Relaxed point defects in NbTa2N3 (P-62m)

Each is one defect in a periodic cell, named by the atoms that it adds and removes. Nearby atoms may have rearranged, and its site needn't be the most stable one. Unless it was free, the lattice is the bulk crystal's, which may come from another functional.

Cu in place of one Ta atom (CuN36Nb12Ta23), relaxed in r2SCAN:
72
Lattice="-2.5484 4.4139 -8.6441 2.5484 -4.4139 -8.6441 -5.0967 -8.8278 0" pbc="T T T"
N -0.86 -1.502 -15.854
N -3.312 -5.905 -15.797
Nb -2.537 -4.419 -14.41
Ta -2.548 -1.475 -14.405
Nb -0.005 -0.003 -14.405
N -5.952 -7.32 -12.985
N -3.421 -5.908 -12.985
N -0.816 -4.414 -12.966
N -3.408 -2.917 -12.963
N -0.859 -1.494 -12.967
N -3.362 -8.833 -12.942
Nb -5.091 -8.814 -11.525
Ta -2.557 -7.349 -11.525
Ta -5.097 -5.877 -11.544
Nb -2.547 -4.412 -11.527
Ta 0.004 -2.952 -11.521
Ta -5.084 -2.936 -11.525
Ta -2.538 -1.469 -11.525
Ta -2.544 1.475 -11.526
Ta -2.545 -10.297 -11.439
N -3.417 -8.743 -10.133
N -5.962 -7.323 -10.08
N -0.87 -7.341 -10.076
N -3.411 -5.899 -10.08
N -5.918 -4.402 -10.08
N -0.826 -4.415 -10.076
N 1.644 -3.002 -10.133
N -3.402 -2.922 -10.076
N -0.846 -1.496 -10.075
N -3.359 0.006 -10.076
Nb -2.56 -13.215 -8.643
Cu -2.544 -10.297 -8.643
Nb -5.064 -8.822 -8.643
Ta -2.569 -7.379 -8.643
Ta -5.098 -5.874 -8.643
Ta -0.002 -5.892 -8.643
Nb -2.546 -4.413 -8.643
Ta -5.104 -2.909 -8.643
Ta 0.038 -2.948 -8.643
Ta -2.534 -1.47 -8.643
Nb -5.106 -0.025 -8.643
Ta -2.544 1.474 -8.643
N -3.417 -8.743 -7.152
N -5.962 -7.323 -7.206
N -0.87 -7.341 -7.21
N -3.411 -5.899 -7.206
N -5.918 -4.402 -7.206
N -0.826 -4.415 -7.21
N 1.644 -3.002 -7.152
N -3.402 -2.922 -7.21
N -0.846 -1.496 -7.211
N -3.359 0.006 -7.21
Ta -2.546 -10.297 -5.847
Nb -5.091 -8.814 -5.761
Ta -2.557 -7.349 -5.76
Nb -2.547 -4.412 -5.759
Ta 0.004 -2.952 -5.764
Ta -5.084 -2.936 -5.761
Ta -2.538 -1.47 -5.761
Ta -2.544 1.475 -5.76
Ta -5.097 -5.877 -5.741
N -3.362 -8.833 -4.343
N -5.952 -7.32 -4.301
N -3.421 -5.908 -4.3
N -0.816 -4.414 -4.32
N -3.408 -2.917 -4.322
N -0.859 -1.494 -4.319
Nb -2.537 -4.418 -2.876
Ta -2.548 -1.475 -2.881
Nb -0.005 -0.003 -2.881
N -3.312 -5.906 -1.489
N -0.86 -1.502 -1.432

Cu in place of one Nb atom (CuN36Nb11Ta24), relaxed in r2SCAN:
72
Lattice="-2.5484 4.4139 -8.6441 2.5484 -4.4139 -8.6441 -5.0967 -8.8278 0" pbc="T T T"
N -3.42 -5.922 -15.857
N -0.907 -1.573 -15.805
Nb 0 0 -14.483
Nb -2.551 -4.419 -14.406
Ta -0.007 -2.947 -14.407
Ta -2.547 -1.48 -14.411
N -3.379 -8.828 -12.984
N -3.414 -5.912 -12.965
N -0.818 -4.414 -12.968
N -3.412 -2.918 -12.966
N -0.859 -1.487 -12.984
N -0.86 1.49 -12.986
Ta -2.558 -10.296 -11.526
Ta -2.55 -7.357 -11.529
Ta -5.089 -5.882 -11.525
Nb -2.542 -4.414 -11.526
Ta -5.09 -2.948 -11.521
Ta 0.002 -2.932 -11.526
Ta -2.547 -1.47 -11.529
Nb -0.003 0.005 -11.543
N -3.37 -8.821 -10.081
N -0.871 -7.333 -10.077
N -3.408 -5.915 -10.077
N -5.829 -4.415 -10.127
N -0.806 -4.413 -10.075
N -3.407 -2.912 -10.077
N 1.64 -2.841 -10.127
N -0.869 -1.492 -10.081
N -3.367 -0.007 -10.077
N -0.869 1.506 -10.079
Ta -2.567 -10.32 -8.644
Ta -2.549 -7.357 -8.644
Ta -5.107 -5.86 -8.644
Ta 0.028 -5.89 -8.644
Nb -2.539 -4.414 -8.644
Ta -5.106 -2.969 -8.644
Ta 0.027 -2.936 -8.644
Ta -2.548 -1.471 -8.644
Nb -0.004 0.008 -8.644
Ta -2.565 1.493 -8.644
N -3.37 -8.821 -7.208
N -0.871 -7.333 -7.211
N -3.408 -5.915 -7.211
N -5.829 -4.415 -7.161
N -0.806 -4.413 -7.213
N -3.407 -2.912 -7.211
N 1.64 -2.841 -7.161
N -0.869 -1.492 -7.208
N -3.367 -0.007 -7.211
N -0.869 1.506 -7.209
Ta -2.558 -10.296 -5.763
Ta -2.55 -7.357 -5.76
Ta -5.089 -5.882 -5.763
Nb -2.542 -4.414 -5.762
Ta -5.09 -2.948 -5.767
Ta 0.002 -2.932 -5.763
Ta -2.547 -1.47 -5.76
Nb -0.003 0.005 -5.745
N -3.379 -8.828 -4.304
N -3.414 -5.912 -4.324
N -0.818 -4.414 -4.321
N -3.412 -2.918 -4.322
N -0.859 -1.487 -4.304
N -0.86 1.49 -4.303
Nb -2.551 -4.419 -2.882
Ta -0.007 -2.947 -2.881
Ta -2.547 -1.48 -2.877
Nb 0 0 -2.805
N -0.907 -1.573 -1.483
N -3.42 -5.922 -1.431
Nb -2.553 -4.422 0
Cu 0 0 0

Cu in place of one N atom (CuN35Nb12Ta24), relaxed in r2SCAN:
72
Lattice="-2.5484 4.4139 -8.6441 2.5484 -4.4139 -8.6441 -5.0967 -8.8278 0" pbc="T T T"
N -3.365 -5.889 -15.846
N -0.925 -1.508 -15.846
Ta -5.075 -5.917 -14.41
Nb -2.538 -4.405 -14.406
Ta 0.002 -2.932 -14.407
Nb -0.136 -0.046 -14.343
N -0.809 -4.41 -12.963
N -3.411 -2.924 -12.967
N -3.356 -8.83 -12.92
N -3.408 -5.898 -12.947
N -0.886 -1.53 -12.934
N -0.875 1.512 -12.944
Ta -2.546 -10.292 -11.516
Nb -5.09 -8.83 -11.513
Ta -2.541 -7.363 -11.511
Ta -5.094 -5.878 -11.533
Nb -2.538 -4.417 -11.529
Ta -5.089 -2.949 -11.537
Ta 0.004 -2.947 -11.523
Ta -2.542 -1.472 -11.524
Ta -2.544 1.467 -11.526
N -3.358 -8.837 -10.068
N -5.957 -7.336 -10.091
N -0.863 -7.338 -10.081
N -3.398 -5.914 -10.091
N -5.905 -4.416 -10.129
N -0.823 -4.416 -10.089
N -3.367 -2.911 -10.112
N 1.673 -2.902 -10.104
N -0.854 -1.491 -10.083
N -3.358 0.004 -10.085
Ta -5.07 -5.902 -8.683
Nb 2.413 -4.46 -8.705
Ta -4.984 -2.867 -8.703
Ta -2.527 -10.331 -8.639
Nb -5.084 -8.829 -8.639
Ta -2.543 -7.367 -8.639
Ta -0.032 -5.899 -8.646
Nb -2.543 -4.408 -8.642
Ta -0.011 -2.939 -8.644
Ta -2.514 -1.446 -8.644
Nb -5.086 0.009 -8.642
Ta -2.546 1.482 -8.642
N -3.354 -8.847 -7.202
N -5.943 -7.334 -7.202
N -0.87 -7.341 -7.202
N -3.404 -5.924 -7.202
N -0.836 -4.412 -7.202
Cu -6.055 -4.268 -7.202
N -3.36 -2.867 -7.202
N 1.644 -2.936 -7.202
N -0.848 -1.482 -7.202
N -3.355 0.018 -7.202
Nb -5.084 -8.829 -5.766
Ta -2.543 -7.367 -5.765
Ta -0.032 -5.899 -5.759
Nb -2.543 -4.408 -5.762
Ta -0.011 -2.939 -5.761
Ta -2.514 -1.446 -5.76
Ta -5.07 -5.902 -5.721
Ta -4.984 -2.867 -5.702
N -3.358 -8.837 -4.336
N -5.957 -7.336 -4.313
N -3.398 -5.914 -4.313
N -0.823 -4.416 -4.315
N -3.367 -2.911 -4.292
N -0.854 -1.491 -4.322
Nb -5.09 -8.83 -2.892
Nb -2.538 -4.417 -2.875
Ta -2.542 -1.472 -2.881
N -3.408 -5.898 -1.457
N -0.886 -1.53 -1.47
